Relaxed structures: KBPO4F

One point defect at a time was put into KBPO4F: F vacancy; P vacancy. The perfect cell has 48 atoms. Its lattice was held, and the atoms relaxed.

A neutral F vacancy in KBPO4F (Cc), 48-atom cell, spin-polarized, relaxed in HSE06:
47
Lattice="-6.5109 3.963 0.0016 -6.5109 -3.963 0.0016 -4.4245 0 12.3316" pbc="T T T"
K -6.437 -2.73 0.037
K -4.311 1.193 0.005
F -8.826 -1.362 1.141
F -6.65 2.573 1.147
O -11.61 -0.286 2.4
O -7.257 -0.286 2.397
O -2.94 -0.284 2.368
B -8.318 -1.283 2.461
B -3.989 -1.284 2.476
B -6.151 2.672 2.468
O -7.728 -2.562 2.831
O -9.903 1.401 2.825
O -5.554 1.404 2.863
O -9.372 -0.937 3.394
O -5.035 -0.942 3.415
P -10.52 0.112 3.437
P -1.852 0.109 3.422
O -7.214 3.022 3.39
P -6.181 0.109 3.45
O -11 0.225 4.835
O -6.677 0.217 4.842
O -2.339 0.222 4.818
K -13.06 -1.204 6.131
K -8.719 -1.206 6.137
K -4.37 -1.206 6.144
F -13.185 1.377 7.348
F -8.844 1.377 7.344
F -11.032 -2.593 7.352
O -9.454 -3.681 8.594
O -11.624 0.283 8.606
O -7.276 0.288 8.595
B -10.51 -2.68 8.668
B -12.676 1.287 8.669
B -8.332 1.287 8.664
O -9.911 -1.405 9.039
O -5.57 -1.403 9.049
O -7.742 2.562 9.047
P -14.88 -0.109 9.641
P -10.532 -0.113 9.642
P -6.196 -0.11 9.645
O -13.733 0.942 9.599
O -9.386 0.937 9.597
O -5.046 0.937 9.61
O -15.366 -0.214 11.038
O -11.005 -0.229 11.042
O -6.691 -0.223 11.037
K -13.081 1.209 12.329

A neutral F vacancy in KBPO4F (Cc), 48-atom cell, spin-polarized, relaxed in r2SCAN:
47
Lattice="-6.4522 3.951 -0.0041 -6.4522 -3.951 -0.0041 -4.3739 0 12.1069" pbc="T T T"
K -8.603 1.196 0.022
K -4.302 1.185 0.033
K -6.402 -2.727 0.059
F -8.759 -1.367 1.086
F -6.601 2.564 1.09
O -11.495 -0.256 2.313
O -7.187 -0.253 2.314
O -2.902 -0.254 2.287
B -8.232 -1.269 2.401
B -3.94 -1.272 2.406
B -6.083 2.676 2.408
O -7.618 -2.538 2.779
O -9.769 1.411 2.768
O -5.464 1.415 2.807
O -9.28 -0.936 3.349
O -7.14 3.013 3.344
O -4.984 -0.942 3.359
P -10.418 0.13 3.376
P -6.117 0.125 3.389
P -1.828 0.126 3.367
O -10.923 0.245 4.767
O -6.632 0.234 4.776
O -2.34 0.239 4.757
K -12.961 -1.192 6.046
K -8.659 -1.198 6.055
K -4.353 -1.195 6.063
F -10.94 -2.577 7.178
F -13.075 1.38 7.171
F -8.773 1.377 7.171
O -9.356 -3.698 8.392
O -11.505 0.253 8.4
O -7.197 0.257 8.396
B -10.4 -2.682 8.488
B -12.546 1.273 8.487
B -8.241 1.271 8.485
O -9.777 -1.416 8.867
O -11.927 2.537 8.876
O -7.626 2.539 8.871
O -13.597 0.939 9.431
O -9.289 0.935 9.432
O -4.987 0.935 9.449
P -14.734 -0.127 9.457
P -10.427 -0.129 9.462
P -6.129 -0.127 9.471
O -15.244 -0.237 10.847
O -10.925 -0.245 10.856
O -6.647 -0.241 10.857

A neutral P vacancy in KBPO4F (Cc), 48-atom cell, spin-polarized, relaxed in HSE06:
47
Lattice="-6.5109 3.963 0.0016 -6.5109 -3.963 0.0016 -4.4245 0 12.3316" pbc="T T T"
K -4.178 1.192 0.035
K -8.799 1.28 0.048
K -6.443 -3.009 0.062
F -8.732 -1.355 1.125
F -4.561 -1.348 1.197
F -6.636 2.443 1.194
O -11.61 -0.335 2.399
O -2.926 -0.312 2.412
B -8.275 -1.301 2.475
B -3.994 -1.3 2.507
O -7.218 -0.306 2.457
B -6.138 2.612 2.518
O -7.711 -2.596 2.832
O -9.908 1.369 2.811
O -5.526 1.376 2.964
O -9.362 -0.969 3.37
P -10.512 0.075 3.432
O -7.209 2.992 3.416
O -5.005 -0.97 3.485
P -6.16 0.074 3.533
P -1.836 0.091 3.456
O -10.987 0.192 4.827
O -2.322 0.22 4.846
O -6.672 0.168 4.916
K -13.074 -1.195 6.202
K -4.361 -1.25 6.251
K -8.833 -1.148 6.257
F -6.77 -2.437 7.347
F -11.153 -2.645 7.441
F -8.86 1.324 7.451
O -11.728 0.24 8.275
O -9.367 -3.391 8.647
B -12.659 1.31 8.608
B -10.587 -2.585 8.74
O -7.229 0.337 8.691
B -8.291 1.347 8.755
O -12.018 2.561 9.021
O -7.74 2.694 8.967
O -10.185 -1.217 9.076
O -11.301 -0.464 9.448
P -14.83 0.005 9.643
O -13.618 0.976 9.649
P -6.149 -0.152 9.69
O -4.996 0.89 9.736
O -9.217 1.182 9.816
O -15.302 -0.166 11.042
O -6.618 -0.337 11.09

A neutral P vacancy in KBPO4F (Cc), 48-atom cell, spin-polarized, relaxed in PBEsol:
47
Lattice="-6.4829 3.9598 0.0004 -6.4829 -3.9598 0.0004 -4.4032 0 12.1535" pbc="T T T"
K -4.196 1.211 0.023
K -6.446 -3.021 0.075
K -8.8 1.304 0.082
F -8.716 -1.352 1.079
F -4.565 -1.352 1.163
F -6.629 2.441 1.157
O -11.566 -0.308 2.338
B -8.241 -1.291 2.428
O -7.192 -0.277 2.389
O -2.921 -0.286 2.355
B -3.981 -1.29 2.471
B -6.114 2.619 2.479
O -7.649 -2.58 2.789
O -9.84 1.383 2.784
O -5.474 1.39 2.928
O -9.32 -0.974 3.348
P -10.473 0.085 3.4
P -1.832 0.107 3.422
O -7.179 2.985 3.399
O -4.987 -0.973 3.467
P -6.141 0.09 3.494
O -10.965 0.197 4.801
O -2.331 0.241 4.818
O -6.677 0.186 4.88
K -13.081 -1.25 6.137
K -4.336 -1.272 6.153
K -8.755 -1.123 6.159
F -11.109 -2.719 7.237
F -13.205 1.445 7.207
F -8.907 1.335 7.37
O -11.604 0.236 8.117
O -9.334 -3.477 8.482
B -10.539 -2.643 8.537
B -12.589 1.311 8.485
O -7.278 0.285 8.579
B -8.371 1.324 8.712
O -9.995 -1.268 8.76
O -11.951 2.568 8.862
O -7.662 2.641 8.901
O -10.886 -0.309 9.237
P -6.147 -0.143 9.549
P -14.763 -0.03 9.53
O -13.536 0.959 9.522
O -11.489 -3.006 9.554
O -9.292 1.208 9.741
O -15.247 -0.11 10.943
O -6.547 -0.328 10.981

A neutral P vacancy in KBPO4F (Cc), 48-atom cell, spin-polarized, relaxed in r2SCAN:
47
Lattice="-6.4522 3.951 -0.0041 -6.4522 -3.951 -0.0041 -4.3739 0 12.1069" pbc="T T T"
K -6.43 -2.972 0.071
K -4.193 1.203 0.07
K -8.736 1.275 0.077
F -8.669 -1.355 1.071
F -6.588 2.448 1.14
F -4.527 -1.356 1.152
O -11.492 -0.299 2.315
O -2.891 -0.277 2.34
B -8.189 -1.281 2.416
O -7.145 -0.269 2.368
B -3.945 -1.281 2.457
B -6.07 2.625 2.458
O -7.6 -2.566 2.783
O -9.777 1.388 2.777
O -5.437 1.394 2.904
O -9.267 -0.961 3.33
O -4.955 -0.959 3.442
P -10.411 0.094 3.379
P -1.81 0.114 3.406
O -7.133 2.99 3.374
P -6.1 0.1 3.47
O -10.917 0.203 4.766
O -6.642 0.197 4.843
O -2.319 0.243 4.79
K -4.334 -1.258 6.144
K -13.012 -1.225 6.112
K -8.745 -1.139 6.155
F -11.049 -2.686 7.209
F -6.691 -2.496 7.169
F -8.848 1.335 7.319
O -11.555 0.224 8.079
O -9.29 -3.49 8.443
B -12.519 1.288 8.435
B -10.483 -2.63 8.511
O -7.238 0.269 8.529
B -8.296 1.313 8.637
O -9.949 -1.279 8.778
O -11.893 2.551 8.831
O -7.621 2.622 8.869
O -10.902 -0.353 9.244
P -6.115 -0.158 9.508
P -14.691 -0.037 9.481
O -13.477 0.946 9.469
O -4.988 0.933 9.514
O -9.23 1.221 9.682
O -6.542 -0.334 10.924
O -15.179 -0.137 10.882
